Relaxed structures from a DFT study of the etch step (*O)3Si(CH3) + HF(g) → (*O)2SiF(CH3) + *OH (HF breaking the Si-O back bond) on amorphous SiO2 with 4.1 Si-CH3 per nm²

They can include metastable forms, forms that only their symmetry keeps from distorting, and reference structures, such as a clean host or a free molecule. Many lattices were held, and may come from another functional. Learned potentials proposed many of the starting structures, and made any amorphous part.

A slab (6 C, 1 F, 25 H, 54 O and 29 Si atoms), relaxed in r2SCAN+rVV10 with the first 34 atoms held:
115
Lattice="12.0481 0 0 -0.1842 12.0409 0 0 0 25" pbc="T T F"
H 6.495 8.504 6
H 1.397 2.37 6.221
H 5.891 4.253 6.189
H 11.44 11.547 6.235
O 0.269 11.591 6.618
O 0.771 2.226 6.933
O 8.161 3.645 7.092
H 10.633 4.226 7.212
Si 6.606 3.958 7.436
Si 6.571 8.685 7.449
Si 0.771 0.764 7.654
O 7.192 10.182 7.744
H 2.94 4.14 7.884
Si 9.444 3.98 8.027
O 5.941 2.668 8.148
O 7.549 7.546 8.092
O 5.076 8.57 8.086
O 2.237 0.405 8.21
O 6.488 5.182 8.481
O 9.145 0.083 8.704
O 11.695 0.874 8.784
O 9.067 5.368 8.81
O 3.884 10.753 8.875
O 9.703 2.679 8.951
Si 7.654 6.183 8.968
Si 7.948 10.878 9.001
Si 3.326 0.06 9.347
Si 10.2 1.178 9.301
Si 4.285 9.267 9.312
O 8.806 9.659 9.647
O 2.968 8.441 9.835
O 6.863 11.426 10.101
O 5.329 9.28 10.562
O 2.308 11.819 10.685
Si 2.993 4.295 9.336
O 2.929 5.886 9.514
O 4.465 1.171 9.661
Si 5.358 2.523 9.668
O 4.374 3.759 9.984
O 1.79 3.557 10.144
O 7.263 6.472 10.5
Si 2.815 7.038 10.612
O 6.518 2.625 10.814
O 10.374 1.112 10.903
Si 9.224 9.46 11.21
O 1.384 6.813 11.383
O 10.716 9.97 11.523
O 11.716 3.341 11.589
O 4.118 7.041 11.596
Si 1.293 3.326 11.671
O 9.009 7.94 11.677
Si 7.127 11.466 11.711
O 9.028 3.162 11.808
Si 10.459 2.374 11.925
Si 7.658 7.078 11.937
Si 4.972 8.405 11.914
Si 7.586 2.421 12.021
Si 2.039 0.284 12.148
O 7.952 0.853 12.054
O 8.219 10.357 12.09
O 1.894 1.911 12.224
O 6.409 7.974 12.519
O 0.431 11.665 12.471
O 1.781 4.577 12.629
O 3.983 9.288 12.833
O 5.917 11.244 12.758
Si 1.285 6.125 12.867
Si 11.427 10.52 12.87
O 7.946 5.907 12.982
O 2.914 11.744 13.232
O 10.777 1.808 13.393
O 7.069 2.747 13.53
O 0.113 9.215 13.499
O 2.091 7.272 13.735
O -0.04 5.999 13.841
Si 3.443 10.366 13.914
O 10.382 11.237 13.9
H 10.367 4.593 14.203
H 8.929 3.632 14.297
Si 1.252 8.525 14.418
Si 6.045 11.216 14.419
Si 10.346 0.715 14.508
Si 8.403 5.964 14.56
O 9.238 7.383 14.664
H 7.165 9.101 14.749
H 8.365 10.381 14.725
C 9.448 4.455 14.772
O 2.282 9.684 14.811
O 6.251 0.697 14.944
O 8.796 1.051 14.866
Si 7.369 1.857 14.899
O 4.619 10.665 14.954
C 7.365 10.125 15.068
H 6.192 5.254 15.401
H 6.362 7.01 15.408
Si 0.185 6.24 15.478
H 9.394 7.75 15.537
H 2.408 5.19 15.648
C 6.882 6.072 15.622
H 0.41 0.77 15.742
O 0.54 7.823 15.697
H 9.699 4.188 15.796
C 11.403 0.909 15.998
H 1.11 4.033 15.958
C 1.436 5.063 16.129
H 7.335 10.16 16.162
H 11.285 1.907 16.43
F 10.935 6.041 16.368
C 7.133 2.795 16.46
H 6.095 3.132 16.526
H 7.785 3.649 16.616
H 7.106 6.047 16.692
H 11.149 0.175 16.767
H 1.566 5.204 17.205
H 7.293 2.084 17.278

A slab (6 C, 1 F, 25 H, 54 O and 29 Si atoms), relaxed in r2SCAN+rVV10 with the first 34 atoms held:
115
Lattice="12.0481 0 0 -0.1842 12.0409 0 0 0 25" pbc="T T F"
H 6.495 8.504 6
H 1.397 2.37 6.221
H 5.891 4.253 6.189
H 11.44 11.547 6.235
O 0.269 11.591 6.618
O 0.771 2.226 6.933
O 8.161 3.645 7.092
H 10.633 4.226 7.212
Si 6.606 3.958 7.436
Si 6.571 8.685 7.449
Si 0.771 0.764 7.654
O 7.192 10.182 7.744
H 2.94 4.14 7.884
Si 9.444 3.98 8.027
O 5.941 2.668 8.148
O 7.549 7.546 8.092
O 5.076 8.57 8.086
O 2.237 0.405 8.21
O 6.488 5.182 8.481
O 9.145 0.083 8.704
O 11.695 0.874 8.784
O 9.067 5.368 8.81
O 3.884 10.753 8.875
O 9.703 2.679 8.951
Si 7.654 6.183 8.968
Si 7.948 10.878 9.001
Si 3.326 0.06 9.347
Si 10.2 1.178 9.301
Si 4.285 9.267 9.312
O 8.806 9.659 9.647
O 2.968 8.441 9.835
O 6.863 11.426 10.101
O 5.329 9.28 10.562
O 2.308 11.819 10.685
Si 2.996 4.302 9.334
O 2.986 5.897 9.476
O 4.469 1.164 9.659
Si 5.357 2.518 9.667
O 4.365 3.745 9.987
O 1.776 3.627 10.169
O 7.332 6.454 10.529
Si 2.855 7.029 10.59
O 6.513 2.624 10.816
O 10.329 1.081 10.902
Si 9.22 9.485 11.204
O 1.424 6.826 11.334
O 10.699 10.053 11.432
O 11.705 3.265 11.582
O 4.149 7.025 11.581
Si 1.275 3.334 11.685
O 9.046 7.973 11.718
Si 7.101 11.451 11.714
O 9.014 3.139 11.823
Si 10.435 2.326 11.937
Si 4.982 8.397 11.916
Si 7.568 2.405 12.031
Si 7.706 7.087 11.966
Si 2.028 0.321 12.131
O 7.917 0.836 12.068
O 8.2 10.351 12.096
O 1.979 1.956 12.217
O 0.337 11.866 12.348
O 6.423 7.959 12.514
O 1.646 4.596 12.677
Si 11.45 10.625 12.741
O 5.88 11.209 12.746
Si 1.16 6.155 12.79
O 3.958 9.241 12.845
O 8.062 5.989 13.076
O 0.331 9.369 13.179
O 2.792 11.662 13.25
O 10.732 1.77 13.411
O 11.699 6.218 13.401
O 7.047 2.725 13.54
O 1.926 7.193 13.808
Si 3.385 10.306 13.931
O 10.414 11.199 13.862
H 10.395 4.31 14.172
H 8.927 3.43 14.319
Si 1.159 8.561 14.304
Si 6.001 11.18 14.411
Si 10.318 0.654 14.518
Si 8.56 5.832 14.631
H 7.136 9.074 14.694
H 8.331 10.361 14.75
O 8.751 0.967 14.843
C 9.48 4.239 14.764
O 6.2 0.666 14.924
Si 7.341 1.802 14.896
O 2.262 9.579 14.861
O 4.568 10.644 14.946
Si 11.317 6.627 14.967
O 9.731 6.945 15.002
C 7.323 10.088 15.054
O 0.023 8.059 15.363
H 6.304 5.406 15.49
H 6.724 7.117 15.595
C 7.109 6.103 15.735
H 0.353 0.747 15.787
H 9.752 3.974 15.786
H -0.006 4.384 15.79
C 11.337 0.84 16.029
H 7.281 10.076 16.147
C -0.035 5.406 16.17
H 11.055 9.144 16.243
H 0.989 5.71 16.405
H 11.179 1.817 16.494
C 7.12 2.74 16.46
H 6.104 3.142 16.496
H 7.818 3.551 16.646
H 11.093 0.06 16.753
H 7.362 5.987 16.792
F 10.523 9.723 16.76
H 11.451 5.409 17.108
H 7.21 2.016 17.276

A slab (6 C, 1 F, 25 H, 54 O and 29 Si atoms), relaxed in r2SCAN+rVV10 with the first 34 atoms held:
115
Lattice="12.0481 0 0 -0.1842 12.0409 0 0 0 25" pbc="T T F"
H 6.495 8.504 6
H 1.397 2.37 6.221
H 5.891 4.253 6.189
H 11.44 11.547 6.235
O 0.269 11.591 6.618
O 0.771 2.226 6.933
O 8.161 3.645 7.092
H 10.633 4.226 7.212
Si 6.606 3.958 7.436
Si 6.571 8.685 7.449
Si 0.771 0.764 7.654
O 7.192 10.182 7.744
H 2.94 4.14 7.884
Si 9.444 3.98 8.027
O 5.941 2.668 8.148
O 7.549 7.546 8.092
O 5.076 8.57 8.086
O 2.237 0.405 8.21
O 6.488 5.182 8.481
O 9.145 0.083 8.704
O 11.695 0.874 8.784
O 9.067 5.368 8.81
O 3.884 10.753 8.875
O 9.703 2.679 8.951
Si 7.654 6.183 8.968
Si 7.948 10.878 9.001
Si 3.326 0.06 9.347
Si 10.2 1.178 9.301
Si 4.285 9.267 9.312
O 8.806 9.659 9.647
O 2.968 8.441 9.835
O 6.863 11.426 10.101
O 5.329 9.28 10.562
O 2.308 11.819 10.685
Si 2.997 4.304 9.335
O 2.981 5.899 9.48
O 4.469 1.166 9.659
Si 5.357 2.52 9.667
O 4.368 3.748 9.986
O 1.78 3.624 10.17
O 7.333 6.454 10.529
Si 2.848 7.031 10.595
O 6.515 2.625 10.814
O 10.334 1.084 10.902
Si 9.226 9.491 11.203
O 1.418 6.82 11.34
O 10.706 10.055 11.434
O 11.71 3.272 11.584
O 4.147 7.027 11.583
Si 1.281 3.337 11.688
O 9.051 7.978 11.715
Si 7.103 11.454 11.713
O 9.02 3.142 11.822
Si 10.442 2.331 11.936
Si 4.982 8.398 11.916
Si 7.573 2.407 12.027
Si 7.71 7.094 11.96
Si 2.032 0.32 12.134
O 7.923 0.839 12.066
O 8.203 10.355 12.094
O 1.978 1.955 12.218
O 0.345 11.858 12.363
O 6.426 7.957 12.512
O 1.658 4.596 12.681
Si 11.456 10.614 12.75
O 5.883 11.218 12.745
Si 1.171 6.156 12.807
O 3.969 9.246 12.849
O 8.084 6 13.07
O 0.324 9.356 13.195
O 2.806 11.668 13.247
O 10.741 1.775 13.411
O 7.055 2.732 13.536
O 11.719 6.194 13.451
O 1.95 7.203 13.8
Si 3.391 10.31 13.933
O 10.408 11.197 13.858
H 10.409 4.326 14.184
H 8.925 3.464 14.292
Si 1.165 8.557 14.325
Si 6.003 11.189 14.41
Si 10.321 0.655 14.51
Si 8.565 5.844 14.626
H 7.116 9.079 14.697
H 8.326 10.354 14.71
O 8.76 0.981 14.847
C 9.484 4.255 14.761
O 6.209 0.675 14.923
Si 7.346 1.813 14.894
O 2.267 9.59 14.86
O 4.573 10.655 14.949
Si 11.348 6.641 15.012
O 9.739 6.974 15.017
C 7.324 10.093 15.046
O 0.065 8.041 15.391
H 6.299 5.457 15.463
H 6.747 7.16 15.593
C 7.114 6.138 15.722
H 0.36 0.684 15.785
H 9.734 3.97 15.783
H -0.057 4.39 15.886
C 11.347 0.803 16.024
H 7.309 10.085 16.139
C 11.944 5.413 16.258
H 9.355 8.021 16.318
H 11.212 1.774 16.507
C 7.12 2.757 16.453
H 6.1 3.148 16.486
H 7.808 3.577 16.636
H 0.902 5.714 16.562
H 11.081 0.024 16.745
H 7.357 6.012 16.78
F 9.172 8.445 17.14
H 11.318 5.428 17.156
H 7.216 2.04 17.275
